Relaxed structures: amorphous Hf49Ba30Ti13Al8 oxide

A learned potential made each cell by melting and quenching, and DFT then relaxed it at 0 K.

A cell of the glass, with its volume free (Al4Ba11Hf18O63Ti5), relaxed in r2SCAN+rVV10:
101
Lattice="11.5635 0 0 0 11.5635 0 0 0 11.5635" pbc="T T T"
O 9.678 7.334 0.024
O 1.981 2.928 0.241
Hf 5.104 7.684 0.534
Al 3.339 1.812 0.566
Al 6.381 1.865 0.755
O 4.852 2.713 0.965
O 6.187 0.146 1.196
O 5.73 5.931 1.19
Ti 1.578 7.666 1.223
O 7.785 2.702 1.355
O 0.577 6.088 1.382
Hf 0.26 3.568 1.561
O 3.35 7.472 1.557
O 8.53 9.748 1.667
O 10.861 1.795 1.754
Ba 8.217 5.804 1.887
O 3.066 0.896 2.022
O 1.016 8.821 2.395
O 10.137 4.123 2.604
Ba 3.892 4.717 2.576
O 5.776 8.927 2.612
Ba 10.895 10.777 2.643
Hf 9.096 2.34 2.746
Hf 7.17 10.651 2.849
O 1.488 3.917 2.992
O 8.686 0.418 3.105
Ti 4.322 1.032 3.394
O 9.388 7.114 3.656
O 6.111 0.587 3.908
O 4.684 2.685 4.134
Ba 0.156 6.09 4.067
Ba 2.854 9.508 4.078
O 4.795 6.434 4.211
O 7.977 2.842 4.424
Hf 6.064 7.984 4.451
O 7.584 9.438 4.499
O 3.408 0.29 4.619
O 10.792 9.298 4.781
Ba 1.549 2.275 4.933
Ti 6.359 2.259 5.02
O 11.21 0.519 5.182
Hf 9.156 8.228 5.184
O 3.085 4.792 5.497
O 2.168 7.478 5.53
Ti 3.703 6.54 5.711
O 7.343 6.904 5.682
O 11.562 4.162 5.815
O 4.769 8.457 5.789
O 5.911 3.974 6.12
Hf 11.3 10.489 6.35
O 1.632 9.928 6.394
O 6.634 1.46 6.589
Ba 9.689 2.127 6.61
O 10.208 7.04 6.552
O 3.222 2.058 6.861
O 9.133 4.678 6.933
Hf 7.314 5.223 6.904
Hf 4.027 3.858 7.001
O 9.368 9.58 7.028
Al 1.579 8.248 7.163
Hf 11.097 5.202 7.362
O 4.332 6.019 7.442
O 1.208 6.432 7.675
Al 10.16 7.995 8.045
O 0.105 8.855 8.063
O 10.841 11.547 8.09
O 7.398 3.432 8.431
O 2.868 8.319 8.404
Ba 5.5 8.612 8.38
Ti 6.713 1.816 8.467
O 8.324 0.871 8.579
Hf 3.632 1.216 8.649
O 11.307 3.631 8.641
O 6.988 6.264 8.551
O 4.934 2.689 8.658
O 2.89 4.236 8.713
O 5.195 11.468 8.717
Hf 9.188 10.664 8.817
Hf 2.866 6.386 9.015
O 10.303 6.405 9.15
O 8.889 8.519 9.202
O 1.779 1.598 9.318
Hf 1.328 3.5 9.864
Ba 1.123 10.39 9.867
Hf 8.327 6.577 9.997
O 7.468 10.413 10.245
O 1.585 5.568 10.325
O 4.339 6.785 10.379
Ba 9.263 2.652 10.462
Ba 5.626 4.476 10.508
O 6.62 1.665 10.564
O 10.14 10.422 10.627
Hf 5.643 11.19 10.744
O 3.843 0.793 10.774
O 8.206 4.899 10.925
Hf 11.368 6.274 11
O 0.923 8.033 11.117
O 4.815 9.472 11.074
O 11.224 4.195 11.24
O 7.116 7.758 11.185
Hf 8.695 9.183 11.387

A cell of the glass, with its volume free (Al2Ba12Hf19O63Ti5), relaxed in r2SCAN+rVV10:
101
Lattice="11.7493 0 0 0 11.7493 0 0 0 11.7493" pbc="T T T"
O 7.703 4.752 0.132
O 3.105 9.378 0.139
Hf 7.348 2.715 0.158
Hf 10.703 3.532 0.171
Ba 4.125 0.442 0.253
O 10.363 5.64 0.362
O 7.691 8.715 0.434
O 9.333 2.178 0.626
Ba 3.529 4.13 0.735
Ba 10.934 0.07 0.815
O 0.788 3.894 0.97
O 6.703 0.77 1.134
O 10.336 9.117 1.058
Hf 11.21 7.191 1.161
O 5.447 9.821 1.265
Hf 7.332 10.597 1.571
Ti 3.813 9.257 1.864
Ba 6.504 6.693 1.97
O 7.031 3.202 2.143
O 0.882 6.312 2.23
O 4.212 1.974 2.356
O 10.37 3.811 2.419
O 4.022 7.656 2.555
O 9.064 11.062 2.58
Ti 0.37 4.554 2.654
O 9.866 7.219 2.762
Hf 6.178 1.547 2.997
O 3.23 10.605 2.968
Hf 9.651 9.172 3.122
O 7.517 9.009 3.334
O 1.879 3.855 3.405
O 6.28 11.291 3.361
Hf 8.614 3.586 3.474
O 4.588 4.476 3.467
O 11.566 9.701 3.695
Hf 3.432 2.796 4.047
O 7.415 5.115 4.07
O 7.782 1.921 4.192
Ba 2.476 6.415 4.364
O 11.659 5.232 4.469
Al 6.629 10.005 4.548
O 2.322 1.2 4.632
O 4.998 1.459 4.743
Hf 3.939 11.461 4.657
Hf 5.665 4.718 5.146
Ba 9.662 0.626 5.168
O 9.642 3.544 5.184
Ba 9.371 6.404 5.208
O 9.685 9.04 5.211
O 4.998 9.806 5.177
Ti 11.588 9.361 5.489
O 3.897 3.745 5.911
Ti 11.557 4.154 5.929
O 5.234 6.445 5.868
O 1.076 8.135 5.881
O 7.611 10.54 5.904
O 0.097 2.302 5.957
O 0.107 11.061 6.225
O 3.015 11.288 6.434
Hf 1.479 0.936 6.51
O 1.429 4.827 6.723
O 6.666 4.362 6.867
O 7.782 7.639 6.964
O 10.559 5.077 7.141
Ba 3.381 8.897 7.096
Hf 8.597 9.446 7.217
Al 2.789 3.931 7.301
O 10.573 9.009 7.489
Hf 6.509 6.294 7.589
O 2.428 2.257 7.842
Ba 8.884 3.265 7.872
O 9.261 11.47 8.027
O 0.384 0.754 8.304
Hf 11.293 10.701 8.396
Ba 0.13 6.828 8.47
O 5.135 7.296 8.62
O 1.28 9.684 8.617
O 3.573 4.799 8.651
Ba 5.106 2.414 8.981
O 7.596 5.506 9.043
O 8.022 9.544 9.249
Ti 3.857 6.368 9.616
O 2.613 7.692 9.572
O 5.899 11.491 9.679
Hf 7.83 11.701 9.653
Hf 1.449 1.468 9.899
O 7.743 1.932 9.894
O 10.033 4.154 10.044
O 9.661 7.416 10.137
O 10.947 10.246 10.319
Ba 5.626 8.999 10.535
O 3.01 2.317 10.631
Hf 8.862 5.625 10.559
Hf 1.568 9.343 10.58
O 1.692 11.465 10.805
O 11.695 2.051 10.955
Hf 9.275 9.143 10.982
O 4.569 6.265 11.201
O 0.502 7.901 11.339
O 5.485 2.821 11.369
O 8.451 11.096 11.457

A cell of the glass, with its volume free (Al4Ba11Hf18O63Ti5), relaxed in r2SCAN+rVV10:
101
Lattice="11.3999 0 0 0 11.3999 0 0 0 11.3999" pbc="T T T"
O 10.435 2.982 0.222
O 0.445 5.314 0.207
O 4.969 5.791 0.339
Hf 8.441 3.497 0.499
O 1.575 10.292 0.645
Ti 6.241 8.574 0.684
O 6.445 10.369 0.662
O 7.86 1.559 0.77
Ba 10.106 7.535 0.779
Ba 3.263 1.258 1.032
Ti 5.514 4.225 0.967
O 1.393 3.016 1.254
Ba 10.625 0.579 1.514
Ba 2.648 6.091 1.657
O 3.535 8.891 1.766
O 7.161 4.617 1.862
Hf 11.225 4.093 1.957
Hf 7.101 0.19 2.254
O 9.365 3.363 2.317
O 6.678 7.892 2.306
O 8.829 10.325 2.304
O 5.295 1.029 2.599
O 4.622 3.644 2.561
O 11.19 5.958 2.624
O 1.357 0.352 2.784
Hf 1.995 9.925 2.777
O 8.965 7.284 3.054
O 5.021 6.164 3.324
O 0.634 8.675 3.343
Hf 7.129 5.958 3.51
O 6.555 10.208 3.603
O 7.616 1.8 3.666
Hf 8.17 9.057 3.766
Al 10.08 6.228 3.947
Hf 5.715 2.425 3.994
O 11.237 3.535 3.952
O 2.484 5.029 4.004
Hf 9.328 2.881 4.35
Ba 4.862 8.504 4.341
Ti 4.188 4.922 4.41
O 8.84 5.047 4.356
O 10.088 0.986 4.54
Ba 1.68 1.961 4.519
O 6.329 4.326 4.596
O 2.926 10.166 4.552
O 7.22 7.556 4.97
Al 0.037 8.542 5.005
O 9.896 9.452 5.001
O 4.066 3.101 5.203
O 10.865 6.913 5.349
Al 9.627 11.109 5.635
O 7.877 10.629 5.788
O 5.749 1.428 5.86
O 4.269 6.049 5.949
Ba 0.796 4.786 6.311
O 1.022 9.217 6.28
O 9.301 3.184 6.359
O 2.946 0.878 6.542
Hf 2.802 10.234 6.607
Al 4.202 2.135 6.722
Ti 6.719 0.079 6.866
O 0.312 2.195 6.889
O 4.95 10.472 6.96
Ba 6.976 3.891 7.221
Ba 8.179 8.028 7.285
O 10.115 11.361 7.301
O 7.795 1.29 7.735
O 2.833 3.15 7.658
Hf 3.947 6.628 7.738
O 3.506 8.608 7.729
Hf 9.884 1.952 7.876
O 2.029 6.288 8.032
Hf 1.641 1.468 8.177
O 5.095 2.295 8.287
O 1.834 10.875 8.305
O 5.814 7.514 8.387
O 6.919 10.262 8.503
Ba 11.324 9.494 8.602
O 7.924 5.863 8.746
Hf 5.136 9.435 8.779
O 4.859 5.201 8.896
O 11.343 4.456 9.054
O 8.957 3.332 9.26
O 10.543 6.917 9.33
O 11.325 1.656 9.404
Hf 3.856 3.476 9.472
Ti 9.499 5.139 9.486
Hf 1.021 6.154 9.77
O 2.381 2.06 10.032
Ba 6.501 1.012 10.103
Hf 6.318 6.204 10.097
O 4.107 10.589 10.105
O 2.392 4.653 10.236
Hf 0.764 3.267 10.616
O 1.809 7.833 10.597
O 4.896 8.196 10.721
O 6.807 4.264 10.785
O 7.439 7.671 11.037
O 4.74 2.901 11.218
O 9.195 5.334 11.221
Hf 3.048 9.254 11.222

A cell of the glass, with its volume free (Al2Ba11Hf19O62Ti5), relaxed in r2SCAN+rVV10:
99
Lattice="11.2504 0 0 0 11.2504 0 0 0 11.2504" pbc="T T T"
O 10.824 3.167 0.008
Ba 9.819 0.688 0.111
O 4.742 2.616 0.121
O 6.62 4.284 0.103
O 4.307 5.617 0.173
O 2.48 10.625 0.944
Hf 6.773 2.538 1.033
O 5.238 9.255 1.246
Hf 3.719 1.02 1.253
O 7.5 10.436 1.251
O 8.61 7.712 1.418
Ba 6.115 6.757 1.541
O 8.669 2.395 1.693
Al 3.531 9.398 1.727
Ba 2.696 4.921 1.882
O 11.189 5.604 1.918
Hf 10.265 3.648 2.005
O 8.6 5.085 1.981
O 5.667 1.157 2.087
O 2.45 8.126 2.102
Hf 9.038 9.537 2.316
Ti 9.732 6.624 2.43
O 10.151 11.127 2.576
O 0.69 2.798 2.713
O 3.362 2.412 2.78
O 6.249 3.68 2.777
O 3.885 10.775 2.876
Hf 5.989 10.411 3.003
O 10.518 8.308 3.078
Ba 1.082 10.466 3.403
O 3.908 6.172 3.703
O 7.855 9.825 3.829
Hf 5.21 2.42 3.984
O 9.541 3.62 4.007
Hf 7.683 4.671 3.98
O 9.384 6.106 4.143
O 6.664 6.369 4.133
Hf 1.941 2.796 4.323
Ba 1.43 7.088 4.309
O 5.339 8.917 4.286
O 6.058 0.657 4.471
Ba 8.923 1.087 4.69
O 1.044 4.449 5.107
Hf 4.904 7.079 5.07
O 1.636 1.124 5.225
O 3.752 3.091 5.226
O 6.582 3.297 5.277
Hf 10.279 4.803 5.632
Ba 8.278 7.935 5.64
O 8.259 4.971 6.061
O 10.757 6.769 6.092
O 3.106 7.094 6.172
O 10.252 2.776 6.336
O 10.873 10.946 6.272
Ba 5.101 10.801 6.495
O 2.468 9.793 6.626
O 5.586 5.847 6.663
Hf 1.537 0.194 7.033
O 8.113 0.185 7.087
Hf 6.718 4.197 7.155
O 5.184 8.375 7.221
Ba 2.863 4.718 7.276
O 9.661 8.764 7.805
O 10.369 4.948 7.937
Hf 3.039 8.204 7.892
Hf 9.856 10.747 7.946
O 3.171 0.879 8.029
Ti 10.21 3.012 8.044
O 5.801 2.449 8.086
Hf 10.689 6.975 8.062
O 7.746 7.09 8.134
O 8.219 3.342 8.311
O 0.796 2.894 8.398
Ti 5.824 7.038 8.371
O 1.325 7.205 8.374
Hf 7.49 1.353 8.649
O 0.529 11.139 8.79
O 5.921 0.008 8.893
O 9.612 1.387 8.861
O 6.069 5.111 8.985
O 4.084 6.87 8.985
Al 8.394 8.367 9.278
Hf 4.393 1.504 9.428
O 3.537 3.456 9.402
O 2.604 9.357 9.614
O 8.418 10.167 9.662
O 9.786 7.337 9.902
O 6.618 8.32 10.009
Hf 1.39 3.173 10.252
Ba 8.675 5.11 10.304
Ti 4.961 4.403 10.395
Ti 1.641 10.662 10.395
O 7.279 1.33 10.679
O 1.639 4.975 10.747
Hf 6.415 10.24 10.742
O 2.324 1.427 10.835
O 4.68 0.085 10.948
O 0.254 9.919 11.131
Ba 1.13 7.437 11.15

A cell of the glass, with its volume free (Al4Ba11Hf18O61Ti4), relaxed in r2SCAN+rVV10:
98
Lattice="11.4588 0 0 0 11.4588 0 0 0 11.4588" pbc="T T T"
O 3.416 0.859 0.039
Ba 10.028 0.411 0.133
Hf 5.138 8.205 0.298
O 0.603 9.568 0.343
O 7.872 10.534 0.349
Hf 5.01 5.106 0.533
O 10.858 5.981 0.507
O 10.093 3.049 0.644
Hf 7.942 3.243 0.645
Hf 1.98 11.01 0.665
O 3.504 9.235 1.171
Hf 4.375 2.126 1.311
O 0.805 0.977 1.445
Ba 1.582 7.18 1.394
Ba 8.525 7.393 1.431
O 6.097 3.164 1.546
O 5.866 6.545 1.545
O 8.429 4.803 1.733
O 5.517 0.58 1.945
O 8.29 1.443 1.923
O 1.079 4.194 1.915
Hf 10.542 4.568 1.904
O 6.196 9.158 1.863
Ti 7.004 10.939 1.854
O 3.938 4.361 2.072
O 2.517 11.086 2.597
O 3.176 2.087 2.938
Al 3.482 9.701 2.911
Ti 9.345 1.737 3.425
Hf 2.432 4.054 3.434
O 10.503 6.012 3.35
Hf 1.293 0.975 3.525
O 7.642 10.447 3.534
Ba 6.164 5.024 3.629
O 2.254 8.666 3.622
O 9.987 3.419 3.694
O 2.196 6.027 3.717
O 10.704 0.575 3.765
O 7.484 7.2 3.967
Hf 6.315 8.845 4.025
O 4.71 10.091 4.077
O 4.691 7.473 4.251
O 1.15 2.78 4.381
Ba 4.88 0.997 4.631
Ti 2.933 7.362 4.633
O 8.236 1.586 4.835
O 2.224 0.033 5.137
Hf 10.166 5.111 5.05
O 3.501 4.192 5.273
O 8.16 4.83 5.465
O 11.278 9.215 5.843
Ba 9.146 10.707 5.839
O 9.692 6.956 5.881
O 7.064 8.899 5.946
O 6.007 2.993 5.998
O 0.394 5.576 6.038
Hf 7.602 6.91 6.066
Hf 8.02 2.929 6.338
O 5.802 5.937 6.303
O 2.078 7.886 6.255
Hf 1.454 10.116 6.397
Ti 0.014 7.374 6.456
Hf 4.776 4.301 6.753
Ba 1.207 3.064 6.898
O 9.961 3.474 6.904
O 0.543 0.309 7.14
O 7.909 1.239 7.59
O 7.815 7.021 8.045
O 3.545 3.148 8.061
O 11.226 7.522 8.178
O 7.637 3.741 8.263
O 1.875 9.601 8.329
Al 0.065 0.351 8.794
O 5.179 4.971 8.821
Ba 3.319 7.339 8.766
Al 7.255 2.095 8.975
Hf 9.793 3.503 8.959
O 10.371 10.515 9.076
O 0.044 4.553 9.208
Ba 3.887 11.355 9.196
O 11.006 1.934 9.252
O 5.613 1.912 9.411
Hf 7.132 5.701 9.375
Ba 7.897 9.281 9.353
Al 4.616 3.36 9.454
Hf 0.312 9.17 9.838
O 9.069 5.237 9.876
Hf 10.851 6.348 10.009
O 4.894 9.204 10.037
O 1.236 11.433 10.109
O 1.204 7.335 10.236
O 8.42 2.274 10.264
O 10.01 8.166 10.397
O 6.757 7.244 10.611
O 6.652 4.403 10.926
Ba 1.272 2.963 11.077
O 3.939 3.467 11.059
O 3.906 6.626 11.255

A cell of the glass, with its volume free (Al2Ba12Hf19O63Ti5), relaxed in r2SCAN+rVV10:
101
Lattice="11.456 0 0 0 11.456 0 0 0 11.456" pbc="T T T"
Ba 3.505 0.48 0.122
Al 6.941 9.134 0.174
Ba 7.738 5.469 0.439
O 8.358 8.126 0.413
Ti 10.734 3.082 0.476
O 0 4.735 0.728
Ti 10.882 11.043 0.655
O 1.123 11.272 0.69
O 9.906 1.148 1.065
Ba 2.616 3.915 1.101
Ba 0.699 7.424 1.095
O 3.974 6.435 1.164
Hf 4.285 8.685 1.58
O 6.349 9.85 1.638
O 5.428 4.354 1.764
O 5.307 1.603 1.875
O 10.668 9.756 1.889
O 9.646 6.326 2.222
O 4.026 10.524 2.342
O 10.406 3.165 2.423
O 5.93 7.419 2.633
O 1.779 1.826 2.688
Ti 5.048 5.883 2.73
O 2.66 8.163 2.742
O 1.328 5.502 2.85
Hf 9.063 1.663 2.927
O 7.616 2.983 2.87
Hf 5.888 11.379 2.908
Ba 8.628 8.513 3.018
O 7.938 0.014 3.055
Ti 5.784 2.938 3.082
Hf 10.788 5.045 3.06
Ba 1.566 10.547 3.293
O 3.466 3.426 4.072
O 3.944 6.297 4.183
Hf 1.985 6.856 4.2
O 5.824 4.653 4.285
O 5.782 1.646 4.442
Ti 2.098 2.161 4.36
O 5.766 10.574 4.738
O 9.91 4.584 4.804
O 0.017 6.614 4.76
O 9.501 1.541 4.863
O 3.283 0.81 5.076
O 1.641 8.571 5.191
O 0.895 0.782 5.304
O 0.796 3.258 5.307
Hf 4.171 4.658 5.5
Ba 4.841 8.377 5.619
O 9.464 8.43 5.629
Al 4.923 0.41 5.702
Ba 7.754 3.522 5.898
Ba 8.171 10.792 5.946
O 2.161 5.6 5.972
Hf 11.382 4.943 6.151
Hf 10.883 1.869 6.296
Hf 11.404 8.225 6.296
O 0.289 10.217 6.698
O 3.887 10.501 6.718
Hf 2.149 11.446 6.822
O 4.966 3.631 7.001
O 4.485 6.159 6.977
O 5.874 0.88 7.137
O 6.996 8.694 7.052
O 10.341 3.56 7.237
O 7.384 5.778 7.179
O 10.471 6.487 7.179
Hf 8.52 7.453 7.311
O 9.611 0.714 7.593
O 3.059 1.595 7.716
O 0.602 1.244 7.94
O 1.241 7.673 7.884
Hf 2.652 6.15 8.023
O 9.731 9.269 8.149
O 1.375 4.473 8.17
Hf 5.84 5.159 8.374
Hf 10.96 10.922 8.426
Hf 4.951 2.07 8.565
Ba 5.466 9.893 8.764
O 3.658 7.944 8.894
O 1.638 10.505 8.883
Hf 1.733 2.661 8.968
O 6.494 3.364 9.047
O 3.929 5.19 9.298
O 8.779 7.105 9.314
Ba 10.833 5.473 9.598
Hf 1.798 8.646 9.66
O 5.485 0.73 9.902
O 3.391 2.611 10.03
Ba 8.069 1.305 10.064
O 6.068 6.202 10.061
O 2.008 6.547 10.231
Hf 9.323 8.817 10.158
O 7.621 10.03 10.282
O 10.224 10.841 10.338
O 11.331 8.405 10.382
O 0.589 2.597 10.631
Hf 4.179 6.819 10.57
O 9.303 3.533 10.998
O 5.386 8.428 11.234
O 2.906 8.848 11.436
